Relaxed surfaces of TlF (Pm-3m)

Miller indices refer to the conventional cell with roughly a = 3.4 Å. A slab's termination, or an adsorbate's site, needn't be the most stable one. Unless it was free, the lattice is the bulk crystal's, which may come from another functional.

A (210) slab (20 F and 20 Tl atoms), relaxed in r2SCAN+rVV10 with the first 18 atoms held:
40
Lattice="6.6522 0 0 0 7.4374 0 0 0 29.2748" pbc="T T F"
F 1.663 5.206 11.662
F 4.989 5.206 11.662
Tl 0 0 12.406
Tl 3.326 0 12.406
F 1.663 2.231 13.15
F 4.989 2.231 13.15
Tl 0 4.462 13.894
Tl 3.326 4.462 13.894
F 1.663 6.694 14.637
F 4.989 6.694 14.637
Tl 0 1.487 15.381
Tl 3.326 1.487 15.381
F 1.663 3.719 16.125
F 4.989 3.719 16.125
Tl 0 5.95 16.869
Tl 3.326 5.95 16.869
F 1.663 0.744 17.612
F 4.989 0.744 17.612
Tl 3.346 2.495 7.276
Tl 6.632 2.495 7.276
F 1.663 0.491 7.63
F 4.989 0.949 8.638
F 1.663 3.678 8.692
F 4.989 3.856 8.699
Tl 0.057 6.52 9.046
Tl 3.269 6.52 9.046
F 1.663 0.565 10.419
Tl 3.329 3.263 10.813
Tl 6.65 3.263 10.813
Tl 0.002 2.687 18.462
Tl 3.324 2.687 18.462
F 4.989 5.385 18.856
Tl 3.384 6.868 20.229
Tl 6.595 6.868 20.229
F 1.663 2.094 20.576
F 4.989 2.272 20.583
F 1.663 5.001 20.636
F 4.989 5.459 21.645
Tl 0.02 3.455 21.999
Tl 3.306 3.455 21.999

A (111) slab (16 F and 16 Tl atoms), relaxed in r2SCAN+rVV10 with the first 14 atoms held:
32
Lattice="4.7038 0 0 0 8.1473 0 0 0 29.7626" pbc="T T F"
Tl 2.352 1.358 12.001
Tl 0 5.432 12.001
F 0 0 12.961
F 2.352 4.074 12.961
Tl 0 2.716 13.921
Tl 2.352 6.789 13.921
F 2.352 1.358 14.881
F 0 5.432 14.881
Tl 0 0 15.841
Tl 2.352 4.074 15.841
F 0 2.716 16.802
F 2.352 6.789 16.802
Tl 2.352 1.358 17.762
Tl 0 5.432 17.762
F 0 0.28 7.389
Tl 2.352 7.429 7.582
Tl 0 2.575 8.274
F 2.352 1.356 8.935
F 0 5.632 9.282
Tl 2.352 4.465 9.884
Tl 0 7.998 10.102
F 0 2.825 10.93
F 2.352 6.769 10.989
F 0 0.021 18.774
F 2.352 3.964 18.833
Tl 2.352 6.939 19.661
Tl 0 2.325 19.878
F 2.352 1.157 20.481
F 0 5.434 20.828
Tl 2.352 4.214 21.489
Tl 0 7.508 22.181
F 2.352 6.51 22.374

A (221) slab (28 F and 28 Tl atoms), relaxed in r2SCAN+rVV10 with the first 26 atoms held:
56
Lattice="4.7038 0 0 0 14.1115 0 0 0 29.9218" pbc="T T F"
Tl 2.352 5.488 11.635
Tl 0 12.544 11.635
F 2.352 0 12.189
F 0 7.056 12.189
Tl 0 1.568 12.744
Tl 2.352 8.624 12.744
F 2.352 3.136 13.298
F 0 10.192 13.298
Tl 0 4.704 13.852
Tl 2.352 11.76 13.852
F 2.352 6.272 14.407
F 0 13.328 14.407
Tl 2.352 0.784 14.961
Tl 0 7.84 14.961
F 0 2.352 15.515
F 2.352 9.408 15.515
Tl 2.352 3.92 16.07
Tl 0 10.976 16.07
F 0 5.488 16.624
F 2.352 12.544 16.624
Tl 0 0 17.178
Tl 2.352 7.056 17.178
F 2.352 1.568 17.733
F 0 8.624 17.733
Tl 0 3.136 18.287
Tl 2.352 10.192 18.287
Tl 0 0.346 7.416
Tl 2.352 9.43 7.738
F 0 8.451 7.814
F 2.352 1.246 7.93
Tl 0 3.549 8.621
F 0 11.586 8.897
F 2.352 4.591 9.137
Tl 2.352 12.654 9.165
Tl 0 6.607 9.379
F 2.352 7.995 9.74
F 0 0.578 9.852
Tl 2.352 1.953 10.403
Tl 0 9.585 10.484
F 2.352 10.986 11.044
F 0 3.784 11.055
F 2.352 4.84 18.866
F 0 11.749 18.878
Tl 2.352 13.15 19.438
Tl 0 6.67 19.519
F 2.352 8.045 20.07
F 0 0.628 20.182
Tl 2.352 2.017 20.543
F 0 4.033 20.785
Tl 0 10.081 20.757
F 2.352 11.149 21.025
Tl 2.352 5.075 21.301
F 0 7.378 21.991
F 2.352 0.173 22.107
Tl 0 13.306 22.184
Tl 2.352 8.278 22.506

A (100) slab (10 F and 10 Tl atoms), relaxed in r2SCAN+rVV10 with the first 10 atoms held:
20
Lattice="3.3261 0 0 0 6.6522 0 0 0 31.0305" pbc="T T F"
F 1.663 1.663 12.189
F 1.663 4.989 12.189
Tl 0 0 13.852
Tl 0 3.326 13.852
F 1.663 1.663 15.515
F 1.663 4.989 15.515
Tl 0 0 17.178
Tl 0 3.326 17.178
F 1.663 1.663 18.841
F 1.663 4.989 18.841
Tl 0 0 7.485
F 1.663 1.491 8.792
F 1.663 5.162 8.792
Tl 0 3.326 10.059
Tl 0 0 10.766
Tl 0 3.326 20.265
Tl 0 0 20.971
F 1.663 1.835 22.238
F 1.663 4.817 22.238
Tl 0 3.326 23.546

A (111) slab (22 F and 22 Tl atoms), relaxed in r2SCAN+rVV10 with the first 14 atoms held:
44
Lattice="4.7038 0 0 0 8.1473 0 0 0 35.5236" pbc="T T F"
F 2.352 1.358 14.881
F 0 5.432 14.881
Tl 0 0 15.841
Tl 2.352 4.074 15.841
F 0 2.716 16.802
F 2.352 6.789 16.802
Tl 2.352 1.358 17.762
Tl 0 5.432 17.762
F 0 0 18.722
F 2.352 4.074 18.722
Tl 0 2.716 19.682
Tl 2.352 6.789 19.682
F 2.352 1.358 20.642
F 0 5.432 20.642
F 0 0.575 7.358
Tl 2.352 7.782 7.564
Tl 0 2.864 8.13
F 2.352 1.759 8.833
F 0 5.915 9.148
Tl 2.352 4.954 9.668
Tl 0 8.089 10.247
F 0 3.04 10.773
F 2.352 7.056 10.915
Tl 2.352 1.991 11.452
Tl 0 5.266 12.263
F 2.352 4.191 12.792
F 0 0.143 13.012
Tl 2.352 7.157 13.664
Tl 0 2.517 13.96
Tl 0 0.199 21.563
Tl 2.352 3.706 21.859
F 0 2.573 22.511
F 2.352 6.672 22.731
Tl 0 5.597 23.261
Tl 2.352 0.725 24.072
F 2.352 3.807 24.608
F 0 7.823 24.751
Tl 0 2.774 25.277
Tl 2.352 5.909 25.856
F 0 4.948 26.376
F 2.352 0.957 26.691
Tl 0 7.999 27.393
Tl 2.352 3.081 27.96
F 0 2.141 28.165

A (221) slab (38 F and 38 Tl atoms), relaxed in r2SCAN+rVV10 with the first 22 atoms held:
76
Lattice="4.7038 0 0 0 14.1115 0 0 0 35.4653" pbc="T T F"
Tl 2.352 0.784 14.961
Tl 0 7.84 14.961
F 0 2.352 15.515
F 2.352 9.408 15.515
Tl 2.352 3.92 16.07
Tl 0 10.976 16.07
F 0 5.488 16.624
F 2.352 12.544 16.624
Tl 0 0 17.178
Tl 2.352 7.056 17.178
F 2.352 1.568 17.733
F 0 8.624 17.733
Tl 0 3.136 18.287
Tl 2.352 10.192 18.287
F 2.352 4.704 18.841
F 0 11.76 18.841
Tl 0 6.272 19.396
Tl 2.352 13.328 19.396
F 0 0.784 19.95
F 2.352 7.84 19.95
Tl 2.352 2.352 20.504
Tl 0 9.408 20.504
Tl 0 13.886 7.367
F 0 8.399 7.799
Tl 2.352 9.384 7.848
F 2.352 0.816 7.85
Tl 0 3.21 8.27
F 2.352 4.177 8.813
F 0 11.561 8.848
Tl 0 6.481 9.214
Tl 2.352 12.488 9.503
F 0 0.505 9.732
F 2.352 7.705 9.696
Tl 2.352 1.605 10.211
Tl 0 9.646 10.597
F 0 3.606 10.787
Tl 2.352 4.831 11.184
F 2.352 10.649 11.155
F 0 6.823 11.987
Tl 0 12.841 12.029
F 2.352 13.949 12.213
Tl 2.352 7.979 12.393
Tl 0 1.898 12.79
F 2.352 3.1 13.259
F 0 10.01 13.332
Tl 0 4.923 13.795
Tl 2.352 11.256 13.762
F 2.352 6.19 14.416
F 0 13.345 14.457
F 0 4.002 21.049
F 2.352 10.958 21.008
Tl 2.352 5.269 21.67
Tl 0 13.047 21.703
F 2.352 0.182 22.133
F 0 7.092 22.206
Tl 2.352 8.294 22.676
Tl 0 2.213 23.073
F 0 10.354 23.252
Tl 2.352 11.462 23.436
F 2.352 3.369 23.478
Tl 0 5.361 24.281
F 0 13.654 24.31
F 2.352 6.586 24.678
Tl 2.352 0.545 24.868
Tl 0 8.587 25.254
F 2.352 9.687 25.733
F 0 2.487 25.77
Tl 0 11.815 25.962
Tl 2.352 3.71 26.251
F 2.352 12.742 26.618
F 0 6.015 26.653
Tl 2.352 6.981 27.195
Tl 0 0.808 27.618
F 0 9.376 27.615
F 2.352 1.793 27.666
Tl 2.352 10.417 28.098

A (100) slab (14 F and 14 Tl atoms), relaxed in r2SCAN+rVV10 with the first 6 atoms held:
28
Lattice="3.3261 0 0 0 6.6522 0 0 0 37.6827" pbc="T T F"
Tl 0 0 17.178
Tl 0 3.326 17.178
F 1.663 1.663 18.841
F 1.663 4.989 18.841
Tl 0 0 20.504
Tl 0 3.326 20.504
Tl 0 0 7.347
F 1.663 1.514 8.602
F 1.663 5.139 8.602
Tl 0 3.326 9.729
Tl 0 0 10.777
F 1.663 1.705 12.031
F 1.663 4.947 12.031
Tl 0 3.326 13.404
Tl 0 0 14.043
F 1.663 1.554 15.505
F 1.663 5.098 15.505
F 1.663 1.772 22.178
F 1.663 4.88 22.178
Tl 0 3.326 23.639
Tl 0 0 24.278
F 1.663 1.621 25.652
F 1.663 5.031 25.652
Tl 0 3.326 26.906
Tl 0 0 27.954
F 1.663 1.812 29.081
F 1.663 4.84 29.081
Tl 0 3.326 30.336

A (210) slab (28 F and 28 Tl atoms), relaxed in r2SCAN+rVV10 with the first 18 atoms held:
56
Lattice="6.6522 0 0 0 7.4374 0 0 0 35.2247" pbc="T T F"
F 1.663 6.694 14.637
F 4.989 6.694 14.637
Tl 0 1.487 15.381
Tl 3.326 1.487 15.381
F 1.663 3.719 16.125
F 4.989 3.719 16.125
Tl 0 5.95 16.869
Tl 3.326 5.95 16.869
F 1.663 0.744 17.612
F 4.989 0.744 17.612
Tl 0 2.975 18.356
Tl 3.326 2.975 18.356
F 1.663 5.206 19.1
F 4.989 5.206 19.1
Tl 0 0 19.844
Tl 3.326 0 19.844
F 1.663 2.231 20.587
F 4.989 2.231 20.587
Tl 3.346 2.442 7.252
Tl 6.633 2.442 7.252
F 1.663 0.476 7.656
F 4.989 0.92 8.629
F 1.663 3.647 8.662
F 4.989 3.838 8.669
Tl 0.053 6.484 9.077
Tl 3.273 6.484 9.077
F 1.663 0.519 10.45
Tl 3.339 3.247 10.755
Tl 6.639 3.247 10.755
F 1.663 5.076 11.592
F 4.989 5.151 11.602
Tl 0.01 0.065 12.439
Tl 3.317 0.065 12.439
F 1.663 2.078 13.202
F 4.989 2.244 13.168
Tl 3.334 4.439 13.872
Tl 6.645 4.439 13.872
Tl 0.008 4.486 21.353
Tl 3.319 4.486 21.353
F 4.989 6.847 22.023
F 1.663 6.681 22.057
Tl 3.336 1.422 22.786
Tl 6.643 1.422 22.786
F 1.663 3.774 23.623
F 4.989 3.849 23.633
Tl 0.013 5.678 24.469
Tl 3.313 5.678 24.469
F 4.989 0.969 24.775
Tl 3.379 2.441 26.147
Tl 6.599 2.441 26.147
F 1.663 0.568 26.595
F 1.663 5.086 26.555
F 4.989 5.278 26.563
F 4.989 1.011 27.568
Tl 0.02 6.483 27.972
Tl 3.306 6.483 27.972

A (310) slab (15 F and 15 Tl atoms), relaxed in r2SCAN+rVV10 with the first 14 atoms held:
30
Lattice="3.3261 0 0 0 10.5181 0 0 0 29.1253" pbc="T T F"
F 1.663 3.155 11.407
Tl 0 8.414 11.407
F 1.663 0 12.459
Tl 0 5.259 12.459
Tl 0 2.104 13.511
F 1.663 7.363 13.511
F 1.663 4.207 14.563
Tl 0 9.466 14.563
F 1.663 1.052 15.614
Tl 0 6.311 15.614
Tl 0 3.155 16.666
F 1.663 8.414 16.666
Tl 0 0 17.718
F 1.663 5.259 17.718
Tl 0 0.197 7.314
F 1.663 5.439 7.651
F 1.663 1.919 8.158
Tl 0 7.234 8.232
Tl 0 3.962 8.981
F 1.663 9.75 9.1
F 1.663 6.582 10.343
Tl 0 1.071 10.496
Tl 0 7.343 18.629
F 1.663 1.832 18.782
F 1.663 9.183 20.025
Tl 0 4.452 20.144
Tl 0 1.18 20.893
F 1.663 6.496 20.968
F 1.663 2.975 21.475
Tl 0 8.218 21.812

A (110) slab (7 F and 7 Tl atoms), relaxed in r2SCAN+rVV10 with the first 6 atoms held:
14
Lattice="3.3261 0 0 0 4.7038 0 0 0 28.5115" pbc="T T F"
Tl 0 0 11.904
F 1.663 2.352 11.904
F 1.663 0 14.256
Tl 0 2.352 14.256
Tl 0 0 16.608
F 1.663 2.352 16.608
Tl 0 0 7.109
F 1.663 2.352 7.399
F 1.663 0 9.241
Tl 0 2.352 9.472
Tl 0 2.352 19.04
F 1.663 0 19.27
F 1.663 2.352 21.113
Tl 0 0 21.402

A (211) slab (22 F and 22 Tl atoms), relaxed in r2SCAN+rVV10 with the first 16 atoms held:
44
Lattice="5.761 0 0 0 9.4077 0 0 0 29.3367" pbc="T T F"
F 0.96 0 12.632
Tl 3.841 0 12.632
F 0.96 4.704 12.632
Tl 3.841 4.704 12.632
Tl 1.92 2.352 13.989
F 4.801 2.352 13.989
Tl 1.92 7.056 13.989
F 4.801 7.056 13.989
Tl 0 0 15.347
F 2.88 0 15.347
Tl 0 4.704 15.347
F 2.88 4.704 15.347
F 0.96 2.352 16.705
Tl 3.841 2.352 16.705
F 0.96 7.056 16.705
Tl 3.841 7.056 16.705
Tl 1.736 0.016 6.048
F 4.11 0.005 6.765
F 1.397 1.551 7.917
F 1.385 7.877 7.902
Tl 4.68 1.957 8.116
Tl 4.674 7.46 8.114
Tl 2.542 4.69 9.087
F 5.058 0.005 9.625
F 0.111 4.7 9.74
Tl 1.926 -0.001 9.802
F 2.77 2.939 10.942
F 2.771 6.454 10.928
Tl 0.26 2.659 11.164
Tl 0.269 6.738 11.153
Tl 1.652 0.318 18.184
Tl 1.66 4.396 18.173
F 4.91 0.602 18.409
F 4.912 4.117 18.395
Tl 5.756 7.056 19.535
F 1.809 2.356 19.596
F 2.624 7.051 19.712
Tl 5.14 2.366 20.249
Tl 3.001 5.099 21.22
Tl 3.007 9.004 21.223
F 0.524 5.504 21.42
F 0.535 8.586 21.435
F 3.572 7.05 22.571
Tl 0.184 7.039 23.289

A (211) slab (11 F and 11 Tl atoms), relaxed in r2SCAN+rVV10 with the first 6 atoms held:
22
Lattice="4.7038 0 0 0 5.761 0 0 0 27.9788" pbc="T T F"
F 0 0.96 12.632
Tl 0 3.841 12.632
Tl 2.352 1.92 13.989
F 2.352 4.801 13.989
Tl 0 0 15.347
F 0 2.88 15.347
F 0 1.508 7.093
Tl 0 4.861 7.115
Tl 2.352 2.264 7.702
F 2.352 5.59 8.069
F 0 4.229 9.627
Tl 0 1.642 10.211
Tl 2.352 5.022 10.515
F 2.352 2.567 11.028
F 2.352 1.273 16.95
Tl 2.352 4.579 17.464
Tl 0 2.198 17.768
F 0 5.372 18.352
F 2.352 4.011 19.909
Tl 2.352 1.577 20.277
F 0 2.332 20.886
Tl 0 4.74 20.863

A (110) slab (10 F and 10 Tl atoms), relaxed in r2SCAN+rVV10 with the first 4 atoms held:
20
Lattice="3.3261 0 0 0 4.7038 0 0 0 35.5672" pbc="T T F"
Tl 0 0 16.608
F 1.663 2.352 16.608
F 1.663 0 18.96
Tl 0 2.352 18.96
Tl 0 0 7.053
F 1.663 2.352 7.398
F 1.663 0 9.136
Tl 0 2.352 9.442
Tl 0 0 11.871
F 1.663 2.352 12.032
F 1.663 0 14.113
Tl 0 2.352 14.222
Tl 0 0 21.345
F 1.663 2.352 21.454
F 1.663 0 23.536
Tl 0 2.352 23.696
Tl 0 0 26.125
F 1.663 2.352 26.431
F 1.663 0 28.17
Tl 0 2.352 28.514
